Relaxed structures: P4/nmm NdOBr(001) on Pnma CsPbBr3(010)

4 cells of NdOBr(001) on 1 of CsPbBr3(010), with [010] along [001]; the film is strained by +4.1% and −1.9% in the plane and −1.7% along its normal. The learned potential PET-MAD placed the film on the substrate, for up to three pairs of terminations. DFT then relaxed up to 6 Å on each side of the interface, with the rest of the substrate held and the rest of the film rigid, and the same atoms of each slab alone.

The interface (48 Br, 8 Cs, 24 Nd, 24 O and 8 Pb atoms), relaxed in r2SCAN+rVV10:
112
Lattice="7.9385 0 0 0 8.429 0 0 0 57.6" pbc="T T F"
Br 1.505 2.503 6.809
Br 2.477 6.724 6.81
Pb 3.928 4.142 7.032
Pb 0.044 8.354 7.032
Br 5.606 1.722 7.591
Br 6.309 5.936 7.597
Br 0.515 0.004 9.858
Cs 7.768 3.653 9.909
Br 3.457 4.221 9.862
Cs 4.153 7.87 9.907
Br 5.476 1.653 12.454
Br 6.432 5.868 12.454
Pb 0 0 12.863
Pb 3.969 4.215 12.863
Br 1.507 2.561 13.271
Br 2.463 6.776 13.271
Cs 3.791 0.582 15.802
Br 4.482 4.184 15.802
Cs 0.179 4.796 15.802
Br 7.426 8.398 15.802
Br 1.507 2.561 18.333
Br 2.463 6.776 18.333
Pb 0 0 18.741
Pb 3.969 4.215 18.741
Br 5.476 1.653 19.149
Br 6.432 5.868 19.149
Br 0.513 0.031 21.68
Cs 7.76 3.633 21.68
Br 3.457 4.245 21.68
Cs 4.148 7.847 21.68
Br 5.498 1.663 24.254
Br 6.399 5.875 24.251
Pb 3.957 4.209 24.689
Pb 7.936 8.422 24.688
Br 1.523 2.521 24.944
Br 2.433 6.737 24.942
Cs 3.933 0.482 27.283
Cs 0.009 4.687 27.285
Br 4.158 4.175 27.658
Br 7.724 8.387 27.655
Br 1.961 2.101 30.229
Br 1.973 6.315 30.23
Br 5.939 2.09 30.268
Br 5.936 6.306 30.268
Nd 3.955 4.2 31.79
Nd 7.918 8.414 31.79
Nd 7.919 4.199 31.857
Nd 3.954 8.414 31.857
O 3.95 2.092 32.963
O 7.923 2.093 32.964
O 1.976 4.2 33.005
O 5.928 4.199 33.014
O 3.95 6.308 32.964
O 7.923 6.306 32.964
O 1.959 8.415 33.005
O 5.944 8.414 33.014
Nd 1.967 2.093 34.149
Nd 5.936 2.092 34.149
Nd 1.967 6.307 34.149
Nd 5.937 6.307 34.149
Br 3.952 4.2 35.642
Br 7.921 4.2 35.642
Br 3.952 8.415 35.642
Br 7.921 8.415 35.642
Br 1.967 2.093 37.701
Br 5.937 2.093 37.701
Br 1.967 6.307 37.701
Br 5.937 6.307 37.701
Nd 3.952 4.2 39.195
Nd 7.921 4.2 39.195
Nd 3.952 8.415 39.195
Nd 7.921 8.415 39.195
O 3.952 2.092 40.339
O 7.921 2.092 40.339
O 3.952 6.307 40.339
O 7.921 6.307 40.339
O 1.967 4.201 40.375
O 5.936 4.201 40.375
O 1.967 8.416 40.375
O 5.936 8.416 40.375
Nd 1.967 2.093 41.52
Nd 5.936 2.093 41.52
Nd 1.967 6.308 41.52
Nd 5.936 6.308 41.52
Br 3.952 4.2 43.014
Br 7.921 4.2 43.014
Br 3.952 8.415 43.014
Br 7.921 8.415 43.014
Br 1.967 2.093 45.073
Br 5.937 2.093 45.073
Br 1.967 6.307 45.073
Br 5.937 6.307 45.073
Nd 3.951 4.202 46.582
Nd 7.92 4.202 46.582
Nd 3.951 8.416 46.582
Nd 7.92 8.416 46.582
O 3.955 2.095 47.8
O 7.924 2.095 47.8
O 1.971 4.203 47.819
O 5.94 4.203 47.819
O 3.955 6.31 47.8
O 7.924 6.31 47.8
O 1.971 8.417 47.819
O 5.94 8.417 47.819
Nd 1.966 2.094 49.031
Nd 5.936 2.094 49.031
Nd 1.966 6.309 49.031
Nd 5.936 6.309 49.031
Br 3.95 4.202 50.639
Br 7.919 4.202 50.639
Br 3.95 8.417 50.639
Br 7.919 8.417 50.639

The strained slab of P4/nmm NdOBr(001) alone (24 Br, 24 Nd and 24 O atoms), relaxed in r2SCAN+rVV10:
72
Lattice="7.9385 0 0 0 8.429 0 0 0 33.6" pbc="T T F"
Br 1.965 2.098 6.663
Br 5.934 2.097 6.663
Br 1.964 6.312 6.663
Br 5.934 6.312 6.663
Nd 3.949 4.204 8.261
Nd 7.918 4.204 8.261
Nd 3.949 8.419 8.261
Nd 7.918 8.418 8.261
O 3.949 2.097 9.397
O 7.918 2.097 9.397
O 1.965 4.204 9.444
O 5.934 4.204 9.444
O 3.949 6.312 9.397
O 7.918 6.312 9.397
O 1.965 8.419 9.444
O 5.934 8.419 9.444
Nd 1.965 2.097 10.586
Nd 5.934 2.097 10.586
Nd 1.965 6.312 10.586
Nd 5.934 6.312 10.586
Br 3.949 4.204 12.085
Br 7.919 4.204 12.085
Br 3.949 8.419 12.085
Br 7.919 8.419 12.085
Br 1.965 2.097 14.144
Br 5.934 2.097 14.144
Br 1.965 6.311 14.144
Br 5.934 6.311 14.144
Nd 3.95 4.205 15.638
Nd 7.919 4.205 15.638
Nd 3.95 8.419 15.638
Nd 7.919 8.419 15.638
O 3.95 2.096 16.782
O 7.919 2.096 16.782
O 1.965 4.205 16.818
O 5.934 4.205 16.818
O 3.95 6.311 16.782
O 7.919 6.311 16.782
O 1.965 8.42 16.818
O 5.934 8.42 16.818
Nd 1.965 2.097 17.962
Nd 5.934 2.097 17.962
Nd 1.965 6.312 17.962
Nd 5.934 6.312 17.962
Br 3.949 4.204 19.457
Br 7.919 4.204 19.457
Br 3.949 8.419 19.457
Br 7.919 8.419 19.457
Br 1.965 2.097 21.515
Br 5.934 2.097 21.515
Br 1.965 6.311 21.515
Br 5.934 6.311 21.515
Nd 3.949 4.206 23.025
Nd 7.918 4.206 23.025
Nd 3.949 8.42 23.025
Nd 7.918 8.42 23.025
O 3.953 2.099 24.243
O 7.922 2.099 24.243
O 3.953 6.314 24.243
O 7.922 6.314 24.243
O 1.969 4.207 24.262
O 5.938 4.207 24.262
O 1.969 8.421 24.262
O 5.938 8.421 24.262
Nd 1.964 2.098 25.474
Nd 5.933 2.098 25.474
Nd 1.964 6.313 25.474
Nd 5.933 6.313 25.474
Br 3.947 4.207 27.082
Br 7.917 4.207 27.082
Br 3.947 8.421 27.082
Br 7.917 8.421 27.082

The interface (48 Br, 8 Cs, 24 Nd, 24 O and 8 Pb atoms), relaxed in r2SCAN+rVV10:
112
Lattice="7.9385 0 0 0 8.429 0 0 0 57.6" pbc="T T F"
Br 0.334 0.029 6.693
Br 3.622 4.257 6.698
Cs 7.91 3.66 6.98
Cs 4.011 7.874 6.98
Br 5.485 1.664 9.3
Br 6.424 5.88 9.302
Pb 3.96 4.213 9.621
Pb 0.011 8.424 9.617
Br 1.503 2.573 10.09
Br 2.468 6.785 10.089
Cs 3.791 0.582 12.652
Br 4.482 4.184 12.652
Cs 0.179 4.796 12.652
Br 7.426 8.398 12.652
Br 1.507 2.561 15.183
Br 2.463 6.776 15.183
Pb 0 0 15.591
Pb 3.969 4.215 15.591
Br 5.476 1.653 15.999
Br 6.432 5.868 15.999
Br 0.513 0.031 18.53
Cs 7.76 3.633 18.53
Br 3.457 4.245 18.53
Cs 4.148 7.847 18.53
Br 5.476 1.653 21.061
Br 6.432 5.868 21.061
Pb 0 0 21.469
Pb 3.969 4.215 21.469
Br 1.507 2.561 21.878
Br 2.463 6.776 21.878
Br 4.556 4.184 24.413
Br 7.371 8.399 24.417
Cs 3.779 0.553 24.506
Cs 0.21 4.766 24.522
Br 1.708 2.491 26.916
Br 2.299 6.709 26.912
Pb 7.899 0.122 27.284
Pb 4.043 4.338 27.283
Br 5.649 1.897 27.868
Br 6.307 6.105 27.864
Br 0.087 4.048 30.43
Br 3.935 4.121 30.433
Br 0.086 8.334 30.431
Br 3.935 8.261 30.43
Nd 5.983 1.983 31.947
Nd 5.978 6.197 31.948
Nd 2.008 1.984 32.003
Nd 2.015 6.199 32.004
O 2.02 4.091 33.139
O 5.973 4.091 33.086
O 2.003 8.306 33.139
O 5.989 8.305 33.086
O 0.013 1.977 33.165
O 4.01 1.989 33.152
O 0.013 6.204 33.153
O 4.01 6.191 33.166
Nd 0.017 4.092 34.29
Nd 4.007 4.089 34.314
Nd 0.016 8.304 34.314
Nd 4.007 8.307 34.29
Br 2.012 1.983 35.788
Br 5.981 1.983 35.788
Br 2.012 6.198 35.788
Br 5.981 6.198 35.788
Br 0.028 4.09 37.847
Br 3.997 4.09 37.847
Br 0.028 8.305 37.847
Br 3.997 8.305 37.847
Nd 2.012 1.984 39.341
Nd 5.981 1.984 39.341
Nd 2.012 6.198 39.341
Nd 5.981 6.198 39.341
O 0.027 1.984 40.521
O 3.996 1.984 40.521
O 2.012 4.09 40.486
O 5.981 4.09 40.486
O 0.027 6.199 40.521
O 3.996 6.199 40.521
O 2.012 8.304 40.486
O 5.981 8.304 40.486
Nd 0.027 4.091 41.666
Nd 3.996 4.091 41.666
Nd 0.027 8.305 41.666
Nd 3.996 8.305 41.666
Br 2.012 1.983 43.16
Br 5.981 1.983 43.16
Br 2.012 6.198 43.16
Br 5.981 6.198 43.16
Br 0.028 4.09 45.219
Br 3.997 4.09 45.219
Br 0.028 8.305 45.219
Br 3.997 8.305 45.219
Nd 2.011 1.985 46.728
Nd 5.98 1.985 46.728
Nd 2.011 6.199 46.728
Nd 5.98 6.199 46.728
O 2.015 4.093 47.946
O 5.984 4.093 47.946
O 2.015 8.307 47.946
O 5.984 8.307 47.946
O 0.031 1.986 47.966
O 4 1.986 47.966
O 0.031 6.2 47.966
O 4 6.2 47.966
Nd 0.027 4.092 49.177
Nd 3.996 4.092 49.177
Nd 0.027 8.306 49.177
Nd 3.996 8.306 49.177
Br 2.01 1.986 50.785
Br 5.979 1.986 50.785
Br 2.01 6.2 50.785
Br 5.979 6.2 50.785
